Relaxed point defects in TiAgNa2Cl6 (P-31c)

Each is one defect in a periodic cell, named by the atoms that it adds and removes. Nearby atoms may have rearranged, and its site needn't be the most stable one. Unless it was free, the lattice is the bulk crystal's, which may come from another functional.

One Ag vacancy (Ag5Cl36Na12Ti6, net moment 5 μB), relaxed in r2SCAN:
59
Lattice="-10.2357 -5.9096 0 10.2357 -5.9096 0 -20.4714 0 12.1419" pbc="T T T"
Na -3.386 -9.86 0.504
Na -6.846 -3.957 0.504
Na -0.004 -3.912 0.504
Cl -5.881 -9.609 1.639
Cl 0.895 -9.585 1.614
Cl -8.748 -7.802 1.614
Cl -1.972 -7.774 1.612
Cl -5.746 -6.225 1.612
Cl 1.027 -6.198 1.639
Cl -2.518 -3.73 1.612
Cl -5.381 -1.921 1.639
Cl -2.382 -0.342 1.614
Ti 0 -7.939 3.035
Ti -6.876 -7.85 3.035
Ag 3.412 -5.91 2.996
Ti -3.36 -1.94 3.035
Ag -3.412 -5.91 3.074
Cl -4.855 -7.831 4.432
Cl -1.027 -6.198 4.432
Cl -4.354 -3.7 4.432
Cl -7.718 -9.64 4.459
Cl -11.723 -7.802 4.457
Cl -7.853 -6.252 4.457
Cl -14.725 -6.225 4.459
Cl -11.131 -3.675 4.457
Cl -8.264 -1.864 4.459
Na -10.232 -9.822 5.567
Na -13.626 -3.957 5.567
Na -6.849 -3.95 5.567
Na -13.653 -7.886 6.535
Na -6.816 -7.881 6.535
Na -10.239 -1.962 6.535
Cl -12.208 -9.939 7.683
Cl -16.15 -8.099 7.684
Cl -9.318 -8.096 7.69
Cl -19.41 -5.602 7.684
Cl -12.588 -5.611 7.69
Cl -5.76 -5.603 7.683
Cl -15.618 -4.027 7.684
Cl -8.801 -4.021 7.69
Cl -12.739 -2.187 7.683
Ti -17.061 -9.85 9.106
Ag -23.883 -5.91 9.11
Ag -17.06 -5.91 9.103
Ag -10.236 -5.91 9.106
Ti -20.471 -3.938 9.106
Ti -13.646 -3.941 9.106
Cl -18.119 -11.521 10.523
Cl -15.089 -9.937 10.529
Cl -17.969 -8.096 10.53
Cl -21.533 -5.602 10.529
Cl -14.711 -5.603 10.53
Cl -18.499 -4.029 10.53
Cl -11.67 -4.021 10.523
Cl -21.389 -2.187 10.523
Cl -14.557 -2.189 10.529
Na -20.469 -7.872 11.678
Na -13.655 -7.881 11.678
Na -17.054 -1.976 11.678
